Relaxed surfaces of Sn3Te2Se (P-3m1)

Miller indices refer to the conventional cell with roughly a = 4.4 Å, c = 10.8 Å. A slab's termination, or an adsorbate's site, needn't be the most stable one. Unless it was free, the lattice is the bulk crystal's, which may come from another functional.

A (10-12) slab (5 Se, 15 Sn and 10 Te atoms), relaxed in r2SCAN+rVV10:
30
Lattice="4.3984 0 0 0 13.1426 0 0 0 26.8793" pbc="T T F"
Te 2.199 6.468 7.196
Sn 0 4.017 7.299
Sn 0 8.565 7.347
Te 2.199 10.969 7.276
Se 2.199 2.165 7.395
Sn 0 13.058 7.44
Sn 2.199 1.976 10.198
Sn 2.199 6.467 10.226
Se 0 13.122 10.228
Te 0 4.273 10.272
Te 0 8.781 10.341
Sn 2.199 10.987 10.304
Sn 0 4.31 13.44
Te 2.199 6.572 13.429
Se 2.199 10.882 13.44
Sn 0 12.934 13.373
Te 2.199 2.049 13.45
Sn 0 8.83 13.506
Te 0 12.983 16.538
Te 0 4.348 16.607
Sn 2.199 10.777 16.575
Sn 2.199 2.154 16.654
Sn 2.199 6.645 16.681
Se 0 8.641 16.651
Sn 0 8.705 19.439
Sn 0 0.056 19.532
Se 2.199 6.456 19.484
Sn 0 4.604 19.58
Te 2.199 10.795 19.603
Te 2.199 2.153 19.683

A (10-12) slab with Sn2Te2 beyond the crystal's formula (4 Se, 14 Sn and 10 Te atoms), relaxed in r2SCAN+rVV10:
28
Lattice="4.3984 0 0 0 13.1426 0 0 0 29.7995" pbc="T T F"
Sn 0 0.536 7.292
Te 2.199 2.493 7.332
Te 0 8.611 10.106
Te 0 0.046 10.243
Sn 2.199 11.027 10.187
Sn 2.199 2.43 10.322
Sn 2.199 6.483 10.334
Se 0 4.28 10.456
Sn 0 8.762 13.08
Te 2.199 10.966 13.128
Sn 0 4.244 13.224
Te 2.199 6.442 13.303
Sn 0 0.167 13.451
Se 2.199 2.107 13.46
Sn 2.199 1.936 16.348
Se 0 13.138 16.34
Te 0 8.803 16.496
Sn 2.199 11.001 16.575
Te 0 4.279 16.671
Sn 2.199 6.483 16.72
Se 2.199 10.965 19.344
Sn 0 8.762 19.466
Sn 0 12.815 19.478
Te 2.199 2.057 19.557
Sn 0 4.219 19.612
Te 2.199 6.635 19.694
Sn 2.199 1.566 22.507
Te 0 12.752 22.468

A (10-12) slab (8 Se, 24 Sn and 16 Te atoms), relaxed in r2SCAN+rVV10:
48
Lattice="4.3984 0 0 0 26.2852 0 0 0 26.8793" pbc="T T F"
Te 2.199 6.165 7.147
Te 2.199 10.926 7.092
Sn 0 8.923 7.269
Sn 0 13.646 7.26
Sn 0 4.214 7.449
Se 2.199 15.373 7.396
Sn 2.199 11.223 10.029
Se 0 13.089 9.991
Sn 2.199 15.328 10.078
Sn 2.199 6.579 10.185
Te 0 8.729 10.194
Te 0 17.423 10.269
Sn 2.199 1.879 10.413
Te 0 4.229 10.38
Sn 2.199 19.612 10.418
Te 0 21.91 10.354
Sn 2.199 24.094 10.542
Se 0 26.223 10.554
Sn 0 21.942 13.312
Se 2.199 24.034 13.273
Sn 0 26.053 13.299
Te 2.199 2.066 13.382
Sn 0 4.31 13.44
Sn 0 17.453 13.44
Te 2.199 19.703 13.355
Te 2.199 6.555 13.497
Te 2.199 15.203 13.524
Sn 0 8.853 13.58
Se 2.199 10.873 13.606
Sn 0 12.964 13.567
Se 0 8.683 16.325
Sn 2.199 10.813 16.337
Te 0 4.392 16.499
Sn 2.199 6.742 16.466
Te 0 12.996 16.525
Sn 2.199 15.294 16.461
Te 0 17.483 16.61
Sn 2.199 2.042 16.694
Te 0 26.178 16.686
Sn 2.199 19.578 16.801
Se 0 21.817 16.888
Sn 2.199 23.683 16.85
Sn 0 4.407 19.43
Se 2.199 19.533 19.483
Sn 0 21.26 19.619
Sn 0 25.983 19.61
Te 2.199 2.456 19.732
Te 2.199 23.98 19.787

A (10-12) slab with SeSn beyond the crystal's formula (8 Se, 22 Sn and 14 Te atoms), relaxed in r2SCAN+rVV10:
44
Lattice="4.3984 0 0 0 26.2852 0 0 0 26.6956" pbc="T T F"
Te 2.199 1.934 7.277
Sn 0 4.757 7.289
Se 2.199 6.482 7.334
Sn 0 26.253 7.53
Se 0 4.357 10.026
Sn 2.199 6.537 10.032
Te 0 13.201 10.147
Sn 2.199 2.444 10.225
Te 0 8.671 10.176
Sn 2.199 10.854 10.266
Sn 2.199 15.414 10.262
Se 0 17.594 10.313
Sn 2.199 19.606 10.319
Te 0 21.863 10.259
Sn 2.199 24.093 10.327
Te 0 0.074 10.448
Se 2.199 15.34 12.999
Sn 0 17.311 13.031
Sn 0 13.224 13.088
Te 2.199 10.993 13.209
Sn 0 8.727 13.348
Te 2.199 19.614 13.344
Sn 0 21.869 13.348
Te 2.199 24.125 13.352
Te 2.199 6.46 13.487
Sn 0 4.229 13.607
Sn 0 0.142 13.664
Se 2.199 2.114 13.696
Te 0 17.379 16.248
Sn 2.199 2.039 16.433
Sn 2.199 6.599 16.43
Sn 2.199 19.645 16.369
Te 0 21.875 16.436
Sn 2.199 24.133 16.377
Se 0 26.144 16.383
Te 0 4.252 16.549
Te 0 8.782 16.52
Sn 2.199 15.01 16.471
Sn 2.199 10.916 16.663
Se 0 13.096 16.669
Sn 0 17.485 19.166
Se 2.199 10.971 19.361
Sn 0 12.696 19.407
Te 2.199 15.519 19.419

A (10-12) slab with Sn4Te4 beyond the crystal's formula (3 Se, 13 Sn and 10 Te atoms), relaxed in r2SCAN+rVV10:
26
Lattice="4.3984 0 0 0 13.1426 0 0 0 26.787" pbc="T T F"
Te 2.199 6.494 7.106
Sn 0 8.477 7.173
Te 2.199 11.431 7.303
Sn 0 0.203 7.77
Sn 2.199 6.363 10.048
Te 0 4.233 10.228
Te 0 8.751 10.164
Sn 2.199 10.955 10.325
Sn 2.199 2.013 10.351
Se 0 13.058 10.516
Te 2.199 2.023 13.32
Sn 0 8.865 13.336
Sn 0 4.31 13.394
Se 2.199 10.882 13.394
Te 2.199 6.598 13.467
Sn 0 12.899 13.451
Se 0 8.705 16.271
Sn 2.199 6.607 16.436
Sn 2.199 10.809 16.462
Te 0 4.388 16.559
Te 0 13.013 16.623
Sn 2.199 2.258 16.739
Sn 0 8.418 19.017
Te 2.199 10.333 19.484
Sn 0 0.144 19.614
Te 2.199 2.127 19.681

A (10-12) slab with Sn4Te4 beyond the crystal's formula (6 Se, 22 Sn and 16 Te atoms), relaxed in r2SCAN+rVV10:
44
Lattice="8.7969 0 0 0 13.1426 0 0 0 23.7754" pbc="T T F"
Te 2.203 6.142 7.103
Te 6.672 6.533 7.155
Sn 4.424 9.138 7.175
Te 6.698 10.991 7.213
Te 2.294 11.256 7.235
Sn 4.129 3.946 7.417
Sn 8.737 4.311 7.366
Sn 8.564 8.792 7.369
Sn 4.291 0.206 7.606
Se 2.178 2.049 7.553
Sn 2.278 6.484 10.135
Sn 6.514 6.492 10.112
Te 4.382 8.769 10.13
Sn 2.193 11.079 10.197
Sn 6.739 1.911 10.328
Sn 2.085 1.968 10.303
Te 8.791 4.259 10.346
Sn 6.622 11.069 10.323
Se 4.416 13.074 10.347
Te 4.406 4.244 10.378
Te 0.029 8.773 10.398
Se 8.773 13.091 10.45
Se 6.621 10.88 13.326
Te 6.568 2.056 13.377
Te 2.191 6.585 13.398
Te 6.604 6.57 13.43
Sn 8.655 8.918 13.447
Se 2.181 10.897 13.429
Sn 4.513 8.861 13.473
Sn 8.772 12.903 13.453
Te 2.216 2.06 13.645
Sn 4.32 4.345 13.64
Sn 4.404 12.893 13.579
Sn 0.083 4.337 13.663
Se 4.42 8.78 16.223
Sn 2.306 10.623 16.17
Sn 6.831 2.037 16.406
Sn 6.657 6.518 16.409
Sn 2.469 6.883 16.359
Te 4.304 12.715 16.54
Sn 2.174 1.691 16.6
Te 8.722 4.296 16.62
Te 8.697 12.981 16.563
Te 4.395 4.687 16.672

A (10-12) slab with Sn2Te4 beyond the crystal's formula (6 Se, 20 Sn and 16 Te atoms), relaxed in r2SCAN+rVV10:
42
Lattice="4.3984 0 0 0 26.2852 0 0 0 23.7754" pbc="T T F"
Te 2.199 6.321 7.061
Sn 0 9.167 7.158
Te 2.199 11.187 7.16
Te 2.199 20.013 7.333
Te 2.199 24.193 7.27
Sn 0 4.26 7.366
Se 2.199 1.909 7.518
Sn 0 21.96 7.613
Sn 0 0.012 7.735
Sn 2.199 6.612 9.975
Te 0 8.79 10.111
Sn 2.199 11.174 10.062
Sn 2.199 15.218 10.181
Te 0 17.391 10.153
Sn 2.199 2.099 10.273
Te 0 4.286 10.334
Se 0 13.077 10.333
Sn 2.199 19.596 10.374
Se 0 26.227 10.455
Te 0 21.904 10.588
Sn 2.199 24.209 10.569
Sn 0 12.905 13.206
Te 2.199 15.21 13.188
Se 2.199 10.887 13.32
Te 2.199 6.543 13.441
Sn 0 17.518 13.402
Se 2.199 24.038 13.443
Sn 0 8.73 13.502
Te 2.199 19.723 13.623
Sn 0 21.896 13.595
Te 2.199 2.039 13.664
Sn 0 25.94 13.713
Sn 0 4.217 13.8
Sn 2.199 10.817 16.041
Sn 2.199 15.154 16.163
Se 0 8.92 16.257
Sn 2.199 6.569 16.41
Te 0 17.101 16.443
Te 0 12.921 16.505
Sn 2.199 1.662 16.617
Te 0 25.927 16.615
Te 0 4.508 16.714

A (10-12) slab with Sn6Te6 beyond the crystal's formula (6 Se, 24 Sn and 18 Te atoms), relaxed in r2SCAN+rVV10:
48
Lattice="4.3984 0 0 0 26.2852 0 0 0 26.8793" pbc="T T F"
Te 2.199 19.235 7.13
Te 2.199 6.411 7.206
Sn 0 4.452 7.405
Sn 0 9.449 7.381
Sn 0 17.295 7.388
Te 2.199 11.429 7.522
Te 0 21.841 10.011
Sn 2.199 19.741 10.083
Sn 2.199 6.645 10.21
Sn 2.199 1.924 10.326
Te 0 4.239 10.345
Te 0 8.754 10.276
Sn 2.199 24.091 10.33
Sn 2.199 11.175 10.439
Sn 2.199 15.066 10.418
Te 0 17.312 10.363
Se 0 26.179 10.419
Se 0 12.991 10.71
Se 2.199 23.995 13.073
Sn 0 26.028 13.173
Te 2.199 2.049 13.293
Sn 0 21.931 13.256
Sn 0 4.31 13.44
Te 2.199 15.219 13.403
Sn 0 17.453 13.44
Te 2.199 19.687 13.476
Te 2.199 6.572 13.587
Sn 0 12.976 13.624
Sn 0 8.878 13.707
Se 2.199 10.911 13.806
Se 0 21.916 16.17
Sn 2.199 23.731 16.44
Te 0 4.382 16.534
Se 0 8.727 16.461
Sn 2.199 10.815 16.549
Te 0 17.594 16.516
Sn 2.199 19.84 16.462
Sn 2.199 6.697 16.553
Te 0 26.152 16.603
Sn 2.199 1.976 16.67
Sn 2.199 15.165 16.796
Te 0 13.066 16.868
Te 2.199 23.477 19.357
Sn 0 4.169 19.475
Sn 0 17.611 19.491
Sn 0 25.457 19.498
Te 2.199 2.21 19.674
Te 2.199 15.672 19.749

A (10-12) slab with Sn2Te4 beyond the crystal's formula (6 Se, 20 Sn and 16 Te atoms), relaxed in r2SCAN+rVV10:
42
Lattice="8.7969 0 0 0 13.1426 0 0 0 23.7754" pbc="T T F"
Te 6.604 6.524 7.205
Te 2.225 11.269 7.202
Te 2.15 6.306 7.321
Sn 4.582 8.718 7.311
Te 6.557 10.956 7.266
Sn 0.041 8.444 7.448
Sn 0.241 4.141 7.453
Sn 0.203 0.259 7.579
Se 2.216 2.175 7.6
Sn 4.463 13.134 7.629
Sn 6.571 6.449 10.165
Te 4.385 8.749 10.219
Sn 6.725 10.943 10.227
Sn 2.163 11.082 10.241
Sn 2.287 2.037 10.317
Te 4.406 4.262 10.299
Se 0.115 13.087 10.295
Te 8.764 4.284 10.369
Sn 2.258 6.315 10.376
Te 8.769 8.688 10.392
Se 4.245 13.076 10.362
Te 6.626 2.141 13.383
Sn 4.34 4.514 13.4
Te 6.631 6.545 13.406
Se 2.353 10.896 13.413
Te 2.192 6.567 13.477
Sn 4.31 8.792 13.458
Se 6.483 10.884 13.481
Sn 4.435 12.89 13.535
Sn 8.669 13.028 13.548
Te 2.213 2.08 13.556
Sn 0.027 4.38 13.61
Sn 2.135 10.838 16.147
Se 4.381 8.654 16.176
Sn 6.394 10.57 16.196
Sn 6.556 2.385 16.327
Sn 6.357 6.688 16.322
Sn 2.016 2.111 16.465
Te 4.448 4.523 16.454
Te 0.041 13.015 16.51
Te 8.791 4.305 16.57
Te 4.373 12.703 16.573

A (10-12) slab with Sn2Te4 beyond the crystal's formula (6 Se, 20 Sn and 16 Te atoms), relaxed in r2SCAN+rVV10:
42
Lattice="8.7969 0 0 0 13.1426 0 0 0 23.7754" pbc="T T F"
Te 2.123 11.242 7.185
Te 2.039 6.236 7.32
Te 6.458 6.462 7.272
Sn 4.468 8.677 7.332
Te 6.433 10.907 7.255
Sn 8.73 8.377 7.358
Sn 0.121 4.094 7.465
Sn 0.082 0.203 7.579
Se 2.072 2.125 7.595
Sn 4.365 13.105 7.602
Sn 6.514 6.456 10.209
Te 4.249 8.66 10.234
Sn 6.696 10.938 10.207
Sn 2.093 11.086 10.232
Sn 2.251 2.039 10.316
Te 4.38 4.217 10.302
Te 8.687 8.64 10.294
Se 8.766 13.014 10.295
Se 4.16 13.066 10.339
Te 8.635 4.24 10.377
Sn 2.209 6.248 10.355
Sn 4.389 4.581 13.42
Te 6.759 6.589 13.398
Se 2.438 10.906 13.436
Te 2.348 2.169 13.542
Te 6.707 2.189 13.482
Te 2.218 6.612 13.474
Sn 4.347 8.79 13.46
Se 6.629 10.958 13.48
Sn 4.504 12.885 13.544
Sn 0.083 4.373 13.567
Sn 8.698 13.033 13.569
Se 4.526 8.704 16.18
Sn 6.515 10.626 16.197
Sn 2.233 10.866 16.173
Sn 6.477 6.735 16.311
Sn 2.129 2.152 16.443
Sn 6.664 2.452 16.418
Te 0.14 4.367 16.503
Te 4.559 4.593 16.455
Te 0.164 13.064 16.52
Te 4.474 12.729 16.591

A (10-12) slab with Se2Sn2 beyond the crystal's formula (8 Se, 20 Sn and 12 Te atoms), relaxed in r2SCAN+rVV10:
40
Lattice="4.3984 0 0 0 26.2852 0 0 0 26.6956" pbc="T T F"
Se 0 3.323 7.524
Sn 2.199 1.652 7.908
Te 2.199 11.053 10.049
Sn 0 4.064 10.18
Te 2.199 6.408 10.182
Sn 0 8.479 10.168
Te 2.199 19.623 10.249
Te 2.199 24.151 10.237
Sn 0 21.708 10.29
Sn 0 13.102 10.442
Sn 0 17.181 10.362
Se 2.199 15.344 10.464
Sn 0 26.186 10.485
Se 2.199 2.182 10.613
Te 0 8.761 13.133
Sn 2.199 10.941 13.057
Sn 2.199 6.519 13.348
Se 0 13.099 13.321
Sn 2.199 15.154 13.323
Sn 2.199 19.661 13.348
Te 0 21.905 13.312
Te 0 17.417 13.383
Sn 2.199 24.168 13.372
Se 0 26.223 13.374
Sn 2.199 2.096 13.639
Te 0 4.276 13.563
Se 2.199 10.855 16.082
Sn 0 13.136 16.21
Se 2.199 23.978 16.231
Sn 0 22.141 16.334
Sn 0 26.22 16.253
Sn 0 17.614 16.406
Te 2.199 19.699 16.446
Sn 0 4.558 16.527
Te 2.199 6.629 16.514
Sn 0 8.973 16.515
Te 2.199 15.171 16.458
Te 2.199 1.984 16.647
Sn 2.199 11.385 18.788
Se 0 9.714 19.171

A (10-12) slab with Se2 beyond the crystal's formula (10 Se, 24 Sn and 16 Te atoms), relaxed in r2SCAN+rVV10:
50
Lattice="4.3984 0 0 0 26.2852 0 0 0 29.9832" pbc="T T F"
Sn 0 3.245 7.457
Se 2.199 1.58 7.82
Te 0 8.66 10.091
Sn 2.199 6.552 10.224
Te 0 17.399 10.227
Te 0 4.067 10.268
Sn 2.199 11.03 10.442
Sn 2.199 15.31 10.409
Sn 2.199 1.68 10.533
Se 0 12.957 10.46
Sn 2.199 20.128 10.478
Te 0 22.149 10.489
Se 0 26.208 10.673
Te 2.199 6.461 13.168
Sn 0 8.782 13.214
Se 2.199 10.796 13.182
Sn 0 12.957 13.174
Sn 0 17.518 13.157
Sn 0 4.234 13.352
Te 2.199 15.17 13.375
Te 2.199 19.71 13.41
Sn 0 22.095 13.383
Sn 0 25.949 13.365
Te 2.199 2.018 13.623
Se 2.199 24.004 13.69
Se 0 8.694 16.293
Te 0 4.395 16.36
Sn 2.199 2.179 16.631
Sn 2.199 6.749 16.618
Sn 2.199 10.603 16.6
Te 0 12.988 16.573
Te 0 17.528 16.609
Sn 2.199 15.18 16.826
Sn 2.199 19.741 16.809
Se 0 21.902 16.801
Sn 2.199 23.917 16.77
Te 0 26.237 16.815
Se 2.199 6.49 19.311
Sn 0 4.733 19.45
Te 2.199 10.549 19.495
Sn 0 12.57 19.506
Se 2.199 19.741 19.523
Sn 0 21.668 19.541
Sn 0 17.388 19.574
Te 2.199 2.346 19.715
Te 2.199 15.299 19.756
Sn 0 26.146 19.759
Te 2.199 24.038 19.893
Se 0 4.833 22.163
Sn 2.199 3.168 22.526

A (10-12) slab with Sn6Te8 beyond the crystal's formula (6 Se, 24 Sn and 20 Te atoms), relaxed in r2SCAN+rVV10:
50
Lattice="8.7969 0 0 0 13.1426 0 0 0 26.787" pbc="T T F"
Te 2.256 6.692 7.161
Te 6.54 6.692 7.161
Sn 0 8.591 7.321
Te 2.266 11.183 7.27
Te 6.531 11.183 7.27
Sn 4.398 8.897 7.384
Sn 4.398 13.102 7.624
Sn 2.227 6.435 10.057
Sn 6.57 6.435 10.057
Te 4.398 4.248 10.227
Te 0 4.257 10.226
Sn 2.135 11.003 10.245
Sn 6.662 11.003 10.245
Sn 2.181 2.035 10.326
Sn 6.616 2.035 10.326
Te 0 8.744 10.272
Te 4.398 8.754 10.332
Se 0 13.048 10.399
Se 4.398 13.06 10.413
Sn 0 12.921 13.17
Te 2.2 2.034 13.284
Te 6.597 2.034 13.284
Sn 4.398 12.834 13.339
Sn 0 4.31 13.394
Sn 4.398 4.31 13.394
Sn 4.398 8.93 13.448
Se 2.231 10.882 13.394
Se 6.566 10.882 13.394
Te 2.2 6.587 13.503
Te 6.597 6.587 13.503
Sn 0 8.842 13.617
Se 0 8.716 16.388
Se 4.398 8.704 16.374
Sn 2.181 6.586 16.461
Sn 6.616 6.586 16.461
Sn 2.135 10.761 16.542
Sn 6.662 10.761 16.542
Te 0 13.019 16.515
Te 4.398 13.01 16.455
Te 0 4.364 16.561
Te 4.398 4.373 16.561
Sn 2.227 2.186 16.73
Sn 6.57 2.186 16.73
Sn 4.398 8.662 19.163
Sn 4.398 12.866 19.403
Sn 0 0.03 19.466
Te 2.266 10.58 19.517
Te 6.531 10.58 19.517
Te 2.256 1.929 19.626
Te 6.54 1.929 19.626

A (10-12) slab with Se2Sn2Te2 beyond the crystal's formula (8 Se, 20 Sn and 14 Te atoms), relaxed in r2SCAN+rVV10:
42
Lattice="8.7969 0 0 0 13.1426 0 0 0 23.7754" pbc="T T F"
Te 2.13 6.324 7.172
Te 6.592 6.653 7.155
Sn 0.025 8.542 7.271
Sn 4.704 8.924 7.266
Sn 4.364 3.779 7.425
Sn 0.279 4.041 7.356
Te 6.75 11.005 7.38
Se 2.212 2.07 7.54
Se 6.297 1.779 7.605
Sn 4.479 12.902 7.784
Sn 2.214 6.493 10.133
Sn 6.559 6.679 10.177
Te 0.055 8.757 10.224
Te 4.36 8.828 10.203
Sn 2.113 1.939 10.307
Sn 6.545 1.858 10.33
Te 8.793 4.251 10.3
Te 4.355 4.247 10.379
Se 8.605 13.136 10.433
Sn 6.664 11.026 10.455
Se 4.551 13.044 10.501
Se 6.79 10.835 13.342
Se 2.046 10.928 13.274
Sn 8.73 12.946 13.32
Te 2.243 6.582 13.396
Sn 0.052 8.971 13.446
Te 6.602 6.578 13.475
Sn 4.485 8.89 13.468
Te 2.238 2.001 13.573
Te 6.543 2.072 13.551
Sn 0.038 4.15 13.599
Sn 4.383 4.336 13.642
Sn 2.119 11.07 15.991
Se 4.385 8.759 16.236
Se 0.3 9.05 16.17
Sn 6.319 6.788 16.419
Sn 2.233 7.05 16.35
Te 8.645 12.966 16.395
Sn 1.894 1.905 16.51
Sn 6.573 2.287 16.505
Te 0.006 4.176 16.62
Te 4.468 4.505 16.603

A (10-12) slab with Se2Sn2Te2 beyond the crystal's formula (8 Se, 20 Sn and 14 Te atoms), relaxed in r2SCAN+rVV10:
42
Lattice="8.7969 0 0 0 13.1426 0 0 0 23.7754" pbc="T T F"
Te 2.119 6.358 7.184
Te 6.59 6.684 7.165
Sn 0.013 8.575 7.298
Sn 4.693 8.955 7.259
Te 6.746 11.026 7.345
Sn 4.357 3.811 7.424
Sn 0.278 4.066 7.357
Se 2.219 2.097 7.526
Se 6.297 1.82 7.576
Sn 4.483 12.947 7.757
Sn 2.228 6.526 10.142
Sn 6.555 6.698 10.184
Te 0.05 8.777 10.246
Te 4.347 8.838 10.201
Sn 2.135 1.926 10.299
Sn 6.57 1.899 10.304
Te 8.794 4.292 10.298
Se 8.6 0.034 10.439
Te 4.351 4.278 10.375
Sn 6.669 11.041 10.437
Se 4.542 13.122 10.475
Se 2.055 10.85 13.301
Se 6.794 10.795 13.336
Sn 8.725 12.93 13.338
Te 2.247 6.551 13.4
Te 6.548 2.052 13.53
Te 6.601 6.537 13.477
Sn 0.028 8.93 13.471
Sn 4.462 8.903 13.477
Te 2.25 1.991 13.575
Sn 0.043 4.131 13.591
Sn 4.37 4.303 13.633
Sn 2.114 11.024 16.019
Se 4.379 8.732 16.249
Se 0.301 9.009 16.2
Sn 6.32 6.763 16.418
Sn 2.24 7.018 16.352
Te 8.648 12.945 16.431
Sn 1.905 1.874 16.516
Sn 6.584 2.254 16.477
Te 0.008 4.145 16.611
Te 4.478 4.471 16.591

A (10-12) slab with SeSn beyond the crystal's formula (5 Se, 13 Sn and 8 Te atoms), relaxed in r2SCAN+rVV10:
26
Lattice="4.3984 0 0 0 13.1426 0 0 0 26.6956" pbc="T T F"
Te 2.199 1.886 7.18
Sn 0 4.7 7.328
Se 2.199 6.424 7.358
Sn 0 13.094 7.485
Se 0 4.331 10.098
Sn 2.199 6.56 10.059
Sn 2.199 2.341 10.238
Te 0 8.68 10.176
Sn 2.199 10.895 10.261
Te 0 0.055 10.425
Sn 0 4.17 13.19
Te 2.199 11.004 13.21
Se 2.199 2.155 13.348
Sn 0 8.727 13.348
Sn 0 0.14 13.506
Te 2.199 6.45 13.486
Te 0 4.256 16.271
Sn 2.199 6.558 16.435
Sn 2.199 1.97 16.458
Te 0 8.773 16.52
Sn 2.199 10.893 16.636
Se 0 13.122 16.597
Sn 0 4.359 19.211
Se 2.199 11.029 19.338
Sn 0 12.753 19.368
Te 2.199 2.425 19.515

A (10-10) slab (2 Se, 6 Sn and 4 Te atoms), relaxed in RPBE:
12
Lattice="4.4999 0 0 0 11.0208 0 0 0 23.3731" pbc="T T F"
Sn 2.25 3.92 7.509
Te 0 2.034 8.241
Se 2.25 5.449 9.768
Sn 2.25 0.011 10.001
Sn 0 3.911 10.769
Te 0 9.194 11.025
Te 2.25 1.827 12.348
Sn 2.25 7.11 12.604
Sn 0 11.01 13.372
Se 0 5.572 13.606
Te 2.25 8.987 15.132
Sn 0 7.101 15.864

A (10-10) slab with H added as an adsorbate (1 H, 4 Se, 12 Sn and 8 Te atoms), relaxed in RPBE with the first 16 atoms held:
25
Lattice="8.9998 0 0 0 11.0208 0 0 0 23.3731" pbc="T T F"
Sn 2.25 3.92 6.259
Sn 6.75 3.92 6.259
Te 0 2.034 6.991
Te 4.5 2.034 6.991
Se 2.25 5.449 8.518
Se 6.75 5.449 8.518
Sn 2.25 0.011 8.751
Sn 6.75 0.011 8.751
Sn 0 3.911 9.519
Sn 4.5 3.911 9.519
Te 0 9.194 9.775
Te 4.5 9.194 9.775
Te 2.25 1.827 11.098
Te 6.75 1.827 11.098
Sn 2.25 7.11 11.354
Sn 6.75 7.11 11.354
Sn 8.998 0.06 12.087
Sn 4.499 11.008 12.131
Se 4.5 5.484 12.191
Se 0.001 5.681 12.494
Te 2.685 8.828 14.058
Te 6.32 8.83 14.057
Sn 0.001 7.635 14.39
Sn 4.503 6.59 14.699
H 0.002 6.598 15.842

A (10-10) slab with H added as an adsorbate (1 H, 4 Se, 12 Sn and 8 Te atoms), relaxed in RPBE with the first 16 atoms held:
25
Lattice="8.9998 0 0 0 11.0208 0 0 0 23.3731" pbc="T T F"
Sn 2.25 3.92 6.259
Sn 6.75 3.92 6.259
Te 0 2.034 6.991
Te 4.5 2.034 6.991
Se 2.25 5.449 8.518
Se 6.75 5.449 8.518
Sn 2.25 0.011 8.751
Sn 6.75 0.011 8.751
Sn 0 3.911 9.519
Sn 4.5 3.911 9.519
Te 0 9.194 9.775
Te 4.5 9.194 9.775
Te 2.25 1.827 11.098
Te 6.75 1.827 11.098
Sn 2.25 7.11 11.354
Sn 6.75 7.11 11.354
Sn 4.612 10.907 12.209
Sn 8.868 10.884 12.226
Se 0.035 5.535 12.3
Se 4.45 5.534 12.296
Te 6.763 8.986 13.654
Te 2.256 8.994 13.871
Sn 0.367 6.848 14.677
Sn 4.035 6.763 14.714
H 2.212 5.931 14.945

A (10-10) slab with H added as an adsorbate (1 H, 4 Se, 12 Sn and 8 Te atoms), relaxed in RPBE with the first 16 atoms held:
25
Lattice="8.9998 0 0 0 11.0208 0 0 0 23.3731" pbc="T T F"
Sn 2.25 3.92 6.259
Sn 6.75 3.92 6.259
Te 0 2.034 6.991
Te 4.5 2.034 6.991
Se 2.25 5.449 8.518
Se 6.75 5.449 8.518
Sn 2.25 0.011 8.751
Sn 6.75 0.011 8.751
Sn 0 3.911 9.519
Sn 4.5 3.911 9.519
Te 0 9.194 9.775
Te 4.5 9.194 9.775
Te 2.25 1.827 11.098
Te 6.75 1.827 11.098
Sn 2.25 7.11 11.354
Sn 6.75 7.11 11.354
Sn 8.968 0.003 12.128
Se 4.49 5.534 12.303
Se 8.991 5.544 12.251
Sn 4.342 10.844 12.263
Te 2.302 9.008 13.682
Te 6.818 8.763 13.949
Sn 4.404 7.112 14.586
Sn 7.99 6.087 14.775
H 0.519 6.839 15.354

A (10-10) slab with H added as an adsorbate (1 H, 4 Se, 12 Sn and 8 Te atoms, net moment 1 μB), relaxed in RPBE with the first 16 atoms held:
25
Lattice="8.9998 0 0 0 11.0208 0 0 0 23.3731" pbc="T T F"
Sn 2.25 3.92 6.259
Sn 6.75 3.92 6.259
Te 0 2.034 6.991
Te 4.5 2.034 6.991
Se 2.25 5.449 8.518
Se 6.75 5.449 8.518
Sn 2.25 0.011 8.751
Sn 6.75 0.011 8.751
Sn 0 3.911 9.519
Sn 4.5 3.911 9.519
Te 0 9.194 9.775
Te 4.5 9.194 9.775
Te 2.25 1.827 11.098
Te 6.75 1.827 11.098
Sn 2.25 7.11 11.354
Sn 6.75 7.11 11.354
Sn 4.493 0.032 12.098
Sn 0.001 11.003 12.129
Se 4.52 5.655 12.307
Se 0.428 5.32 13.069
Te 6.818 8.933 13.85
Te 2.333 9.035 13.852
H 1.438 4.686 13.981
Sn 4.538 7.113 14.634
Sn 0.108 7.361 14.974

A (10-10) slab with H added as an adsorbate (1 H, 4 Se, 12 Sn and 8 Te atoms), relaxed in RPBE with the first 16 atoms held:
25
Lattice="8.9998 0 0 0 11.0208 0 0 0 23.3731" pbc="T T F"
Sn 2.25 3.92 6.259
Sn 6.75 3.92 6.259
Te 0 2.034 6.991
Te 4.5 2.034 6.991
Se 2.25 5.449 8.518
Se 6.75 5.449 8.518
Sn 2.25 0.011 8.751
Sn 6.75 0.011 8.751
Sn 0 3.911 9.519
Sn 4.5 3.911 9.519
Te 0 9.194 9.775
Te 4.5 9.194 9.775
Te 2.25 1.827 11.098
Te 6.75 1.827 11.098
Sn 2.25 7.11 11.354
Sn 6.75 7.11 11.354
H 0.99 0.803 12.128
Sn 4.485 11.008 12.125
Se 4.472 5.544 12.292
Se 8.982 5.542 12.307
Sn 8.44 10.594 12.307
Te 2.158 8.968 13.866
Te 6.586 8.637 14.125
Sn 0.058 6.924 14.658
Sn 4.174 6.856 14.667

A (10-10) slab (4 Se, 12 Sn and 8 Te atoms), relaxed in RPBE with the first 16 atoms held:
24
Lattice="8.9998 0 0 0 11.0208 0 0 0 23.3731" pbc="T T F"
Sn 2.25 3.92 6.259
Sn 6.75 3.92 6.259
Te 0 2.034 6.991
Te 4.5 2.034 6.991
Se 2.25 5.449 8.518
Se 6.75 5.449 8.518
Sn 2.25 0.011 8.751
Sn 6.75 0.011 8.751
Sn 0 3.911 9.519
Sn 4.5 3.911 9.519
Te 0 9.194 9.775
Te 4.5 9.194 9.775
Te 2.25 1.827 11.098
Te 6.75 1.827 11.098
Sn 2.25 7.11 11.354
Sn 6.75 7.11 11.354
Sn 4.504 11.017 12.117
Sn 8.998 11.019 12.117
Se 4.501 5.575 12.352
Se 8.997 5.58 12.351
Te 2.27 8.992 13.876
Te 6.756 8.983 13.889
Sn 0.017 7.113 14.607
Sn 4.507 7.101 14.615

A (0001) slab (2 Se, 6 Sn and 4 Te atoms), relaxed in r2SCAN+rVV10:
12
Lattice="4.3984 0 0 0 7.6183 0 0 0 24.9893" pbc="T T F"
Sn 0 7.563 7.47
Te 2.199 1.258 8.934
Te 0 5.03 8.929
Sn 2.199 6.211 10.64
Sn 0 2.589 11.035
Se 0 0.087 12.534
Se 2.199 3.723 12.455
Sn 2.199 1.22 13.954
Sn 0 5.216 14.349
Te 0 2.552 16.055
Te 2.199 6.397 16.061
Sn 2.199 3.865 17.519
